Relaxed structures from a DFT study of TiCl4 adsorbed on bare Ru(10-10)

They can include metastable forms and reference structures, such as a clean host or a free molecule. Learned potentials proposed many of the starting structures, and made any amorphous part.

A slab (Cl4Ru64Ti), relaxed in r2SCAN+rVV10 with the first 32 atoms held:
69
Lattice="10.788 0 0 -5.394 8.5036 0 0 0 29" pbc="T T F"
Ru 0 1.063 5
Ru 2.697 1.063 5
Ru 5.394 1.063 5
Ru 8.091 1.063 5
Ru -2.697 5.315 5
Ru 0 5.315 5
Ru 2.697 5.315 5
Ru 5.394 5.315 5
Ru -1.349 3.189 5.779
Ru 1.349 3.189 5.779
Ru 4.045 3.189 5.779
Ru 6.743 3.189 5.779
Ru -4.045 7.441 5.779
Ru -1.349 7.441 5.779
Ru 1.349 7.441 5.779
Ru 4.045 7.441 5.779
Ru 1.349 1.063 7.336
Ru 4.045 1.063 7.336
Ru 6.743 1.063 7.336
Ru 9.44 1.063 7.336
Ru -1.349 5.315 7.336
Ru 1.349 5.315 7.336
Ru 4.045 5.315 7.336
Ru 6.743 5.315 7.336
Ru 0 3.189 8.114
Ru 2.697 3.189 8.114
Ru 5.394 3.189 8.114
Ru 8.091 3.189 8.114
Ru -2.697 7.441 8.114
Ru 0 7.441 8.114
Ru 2.697 7.441 8.114
Ru 5.394 7.441 8.114
Ru 0 1.067 9.711
Ru 2.697 1.063 9.709
Ru 5.395 1.059 9.711
Ru 8.091 1.063 9.705
Ru -2.686 5.318 9.673
Ru 0 5.315 9.72
Ru 2.686 5.312 9.673
Ru 5.394 5.315 9.71
Ru -1.343 3.198 10.473
Ru 1.354 3.19 10.479
Ru 4.038 3.187 10.489
Ru 6.749 3.193 10.489
Ru -4.038 7.444 10.489
Ru -1.354 7.44 10.479
Ru 1.343 7.433 10.473
Ru 4.039 7.438 10.489
Ru 4.038 1.044 12.012
Ru 6.754 1.027 11.996
Ru 1.356 1.083 12.012
Ru 9.428 1.1 11.996
Ru -1.36 5.319 12.007
Ru 1.359 5.311 12.006
Ru 4.041 5.3 11.986
Ru 6.748 5.331 11.986
Ru -0.002 3.191 12.702
Ru 5.425 3.194 12.695
Ru 8.099 3.19 12.723
Ru 0.002 7.441 12.702
Ru 2.689 7.439 12.723
Ru 5.363 7.438 12.696
Ru 2.703 3.18 12.79
Ru -2.703 7.45 12.79
Ti 5.394 5.315 14.309
Cl 6.738 3.276 14.814
Cl 4.049 7.354 14.814
Cl 3.405 3.973 14.981
Cl -3.406 6.66 14.983

A slab (Cl4Ru64Ti), relaxed in rev-vdW-DF2 with the first 32 atoms held:
69
Lattice="10.8452 0 0 -5.4226 8.5487 0 0 0 29.1537" pbc="T T F"
Ru 0 1.069 5.027
Ru 2.711 1.069 5.027
Ru 5.423 1.069 5.027
Ru 8.134 1.069 5.027
Ru -2.711 5.343 5.027
Ru 0 5.343 5.027
Ru 2.711 5.343 5.027
Ru 5.423 5.343 5.027
Ru -1.356 3.206 5.81
Ru 1.356 3.206 5.81
Ru 4.066 3.206 5.81
Ru 6.779 3.206 5.81
Ru -4.066 7.48 5.81
Ru -1.356 7.48 5.81
Ru 1.356 7.48 5.81
Ru 4.066 7.48 5.81
Ru 1.356 1.069 7.375
Ru 4.066 1.069 7.375
Ru 6.779 1.069 7.375
Ru 9.49 1.069 7.375
Ru -1.356 5.343 7.375
Ru 1.356 5.343 7.375
Ru 4.066 5.343 7.375
Ru 6.779 5.343 7.375
Ru 0 3.206 8.157
Ru 2.711 3.206 8.157
Ru 5.423 3.206 8.157
Ru 8.134 3.206 8.157
Ru -2.711 7.48 8.157
Ru 0 7.48 8.157
Ru 2.711 7.48 8.157
Ru 5.423 7.48 8.157
Ru -0.016 5.343 9.717
Ru 2.71 5.343 9.747
Ru 5.432 5.343 9.734
Ru 0.003 1.07 9.753
Ru 2.714 1.065 9.758
Ru 5.426 1.067 9.753
Ru 8.137 1.073 9.758
Ru -2.711 5.343 9.769
Ru -1.354 3.212 10.528
Ru 1.348 3.21 10.53
Ru 4.069 3.202 10.538
Ru 6.778 3.206 10.537
Ru -4.067 7.481 10.537
Ru -1.354 7.474 10.528
Ru 1.348 7.477 10.53
Ru 4.069 7.485 10.538
Ru 1.34 5.343 12.031
Ru 4.07 5.343 12.038
Ru 4.085 1.027 12.066
Ru 1.363 1.072 12.068
Ru 6.785 1.066 12.068
Ru 9.507 1.11 12.066
Ru -1.354 5.343 12.063
Ru 6.768 5.343 12.071
Ru 0.007 3.192 12.843
Ru 2.732 3.224 12.769
Ru 5.42 3.211 12.795
Ru 8.123 3.204 12.768
Ru -2.723 7.482 12.768
Ru 0.007 7.494 12.843
Ru 2.732 7.463 12.769
Ru 5.42 7.476 12.795
Ti 2.298 5.343 14.379
Cl 3.977 3.531 14.89
Cl 3.976 7.155 14.89
Cl 0.544 3.716 15.12
Cl 0.544 6.971 15.12

A slab (Cl4Ru64Ti), relaxed in vdW-DF2 with the first 32 atoms held:
69
Lattice="11.1785 0 0 -5.5893 8.8114 0 0 0 30.0498" pbc="T T F"
Ru 0 1.101 5.181
Ru 2.795 1.101 5.181
Ru 5.589 1.101 5.181
Ru 8.384 1.101 5.181
Ru -2.795 5.507 5.181
Ru 0 5.507 5.181
Ru 2.795 5.507 5.181
Ru 5.589 5.507 5.181
Ru -1.398 3.304 5.988
Ru 1.398 3.304 5.988
Ru 4.191 3.304 5.988
Ru 6.987 3.304 5.988
Ru -4.191 7.71 5.988
Ru -1.398 7.71 5.988
Ru 1.398 7.71 5.988
Ru 4.191 7.71 5.988
Ru 1.398 1.101 7.602
Ru 4.191 1.101 7.602
Ru 6.987 1.101 7.602
Ru 9.782 1.101 7.602
Ru -1.398 5.507 7.602
Ru 1.398 5.507 7.602
Ru 4.191 5.507 7.602
Ru 6.987 5.507 7.602
Ru 0 3.304 8.408
Ru 2.795 3.304 8.408
Ru 5.589 3.304 8.408
Ru 8.384 3.304 8.408
Ru -2.795 7.71 8.408
Ru 0 7.71 8.408
Ru 2.795 7.71 8.408
Ru 5.589 7.71 8.408
Ru -0.007 5.507 10.032
Ru 2.802 5.507 10.033
Ru 0.001 1.107 10.054
Ru 2.794 1.107 10.054
Ru 5.59 1.097 10.054
Ru 8.383 1.097 10.054
Ru -2.791 5.507 10.062
Ru 5.586 5.507 10.062
Ru -1.39 3.301 10.852
Ru 1.397 3.328 10.866
Ru 4.185 3.301 10.852
Ru 6.987 3.293 10.864
Ru -4.192 7.722 10.864
Ru -1.39 7.713 10.852
Ru 1.397 7.687 10.866
Ru 4.185 7.713 10.852
Ru 1.397 1.148 12.447
Ru 4.191 1.102 12.447
Ru 6.986 1.055 12.447
Ru 9.78 1.101 12.447
Ru -1.42 5.507 12.416
Ru 4.215 5.507 12.417
Ru 6.986 5.507 12.447
Ru 1.398 5.507 12.451
Ru 5.612 3.298 13.133
Ru 8.362 3.298 13.133
Ru -2.817 7.717 13.133
Ru 5.611 7.717 13.133
Ru -0.039 3.288 13.225
Ru 2.834 3.289 13.225
Ru -0.039 7.727 13.225
Ru 2.834 7.726 13.225
Ti 1.395 5.507 14.962
Cl -0.285 3.819 15.638
Cl 3.075 3.817 15.64
Cl -0.285 7.195 15.638
Cl 3.075 7.197 15.64
